Relaxed structures from a DFT study of Zr vacancy in ZrSi (Cmcm)

They can include metastable forms and reference structures, such as a clean host or a free molecule. Learned potentials proposed many of the starting structures, and made any amorphous part.

A periodic cell (Si48Zr47), relaxed in r2SCAN:
95
Lattice="-7.5379 9.9448 0 7.5379 9.9448 0 7.5379 0 -11.2805" pbc="T T T"
Si 3.757 15.665 -10.365
Si 7.552 15.665 -10.365
Zr 5.654 3.53 -10.338
Zr 9.424 3.538 -10.346
Si 3.771 5.748 -10.335
Si 7.538 5.748 -10.335
Zr 3.775 8.505 -10.345
Zr 7.534 8.505 -10.346
Zr 11.311 8.49 -10.343
Si 1.887 10.721 -10.345
Si 5.655 10.73 -10.343
Si 9.422 10.721 -10.345
Si 13.192 10.715 -10.342
Zr 5.655 13.478 -10.341
Zr 9.422 13.483 -10.346
Zr 7.536 18.435 -10.343
Si 3.763 4.199 -8.461
Si 7.546 4.199 -8.461
Zr 1.886 6.418 -8.462
Zr 9.423 6.418 -8.462
Si 1.886 9.174 -8.462
Si 5.654 9.174 -8.465
Si 9.423 9.174 -8.462
Zr 0.003 11.39 -8.467
Zr 3.768 11.39 -8.456
Zr 7.541 11.39 -8.456
Zr 11.306 11.39 -8.467
Si 3.763 14.143 -8.463
Si 7.546 14.143 -8.463
Zr 5.654 16.355 -8.482
Si 5.654 19.119 -8.459
Zr 5.655 6.41 -8.441
Zr 1.887 3.538 -6.578
Zr 5.654 3.533 -6.583
Si 3.757 5.721 -6.558
Si 7.552 5.72 -6.558
Zr -0.004 8.505 -6.578
Zr 3.773 8.49 -6.58
Zr 7.536 8.49 -6.58
Si -1.883 10.73 -6.58
Si 1.884 10.721 -6.579
Si 5.654 10.715 -6.582
Si 9.425 10.721 -6.579
Zr 1.885 13.483 -6.577
Zr 5.654 13.475 -6.585
Si 3.771 15.693 -6.588
Si 7.538 15.693 -6.588
Zr 3.775 18.45 -6.578
Zr 3.764 1.438 -4.712
Si 0.001 4.204 -4.705
Zr 1.876 6.42 -4.695
Zr 5.655 6.417 -4.699
Si -1.883 9.178 -4.688
Si 1.884 9.181 -4.699
Si 5.654 9.174 -4.699
Si 9.425 9.181 -4.699
Zr 0.007 11.383 -4.712
Zr 3.772 11.393 -4.7
Zr 7.537 11.393 -4.7
Si 3.77 14.149 -4.705
Zr 1.895 16.365 -4.695
Zr 5.654 16.361 -4.707
Si 3.849 4.176 -4.644
Si -0.079 14.12 -4.644
Si 1.891 0.791 -2.821
Zr 1.867 3.534 -2.821
Si -0.003 5.741 -2.821
Si 3.782 5.738 -2.821
Zr -3.761 8.498 -2.821
Zr -0.006 8.498 -2.821
Zr 3.76 8.503 -2.821
Zr 7.549 8.503 -2.821
Si 1.88 10.736 -2.821
Si 5.655 10.72 -2.821
Si -1.883 10.754 -2.821
Zr 1.904 13.478 -2.821
Zr 5.655 13.473 -2.821
Si -0.011 15.683 -2.821
Si 3.773 15.686 -2.822
Si -1.883 9.178 -0.955
Si -3.688 14.121 -0.999
Si -0.078 14.121 -0.999
Zr -0.001 1.448 -0.943
Si 0.001 4.204 -0.938
Zr -1.883 6.416 -0.936
Zr 1.876 6.42 -0.948
Si -5.651 9.181 -0.944
Si 1.884 9.181 -0.944
Si 5.655 9.174 -0.944
Zr -3.774 11.383 -0.931
Zr 0.007 11.383 -0.931
Zr 3.772 11.393 -0.943
Si 3.77 14.148 -0.938
Zr -1.883 16.362 -0.944
Zr 1.895 16.365 -0.948
